Relaxed crystal structures

Ba2Cu3O6 (P4212), relaxed in r2SCAN:
{"group": "P42_12", "cell": {"a": 6.434, "c": 8.176}, "sites": [["Ba", "2c", 0, 0.5, 0.0775], ["Ba", "2c", 0, 0.5, 0.6274], ["Cu", "2a", 0, 0, 0], ["Cu", "4d", 0, 0, 0.333], ["O", "8g", 0.153, 0.1274, 0.1737], ["O", "4f", 0.1341, 0.1341, 0.5]]}

Ba2Cu3O6 (P42212), relaxed in r2SCAN:
{"group": "P4_22_12", "cell": {"a": 6.423, "c": 8.201}, "sites": [["Ba", "4d", 0, 0.5, 0.1249], ["Cu", "2a", 0, 0, 0], ["Cu", "4c", 0, 0, 0.3334], ["O", "8g", 0.1607, 0.1177, 0.1749], ["O", "4f", 0.1347, 0.1347, 0.5]]}
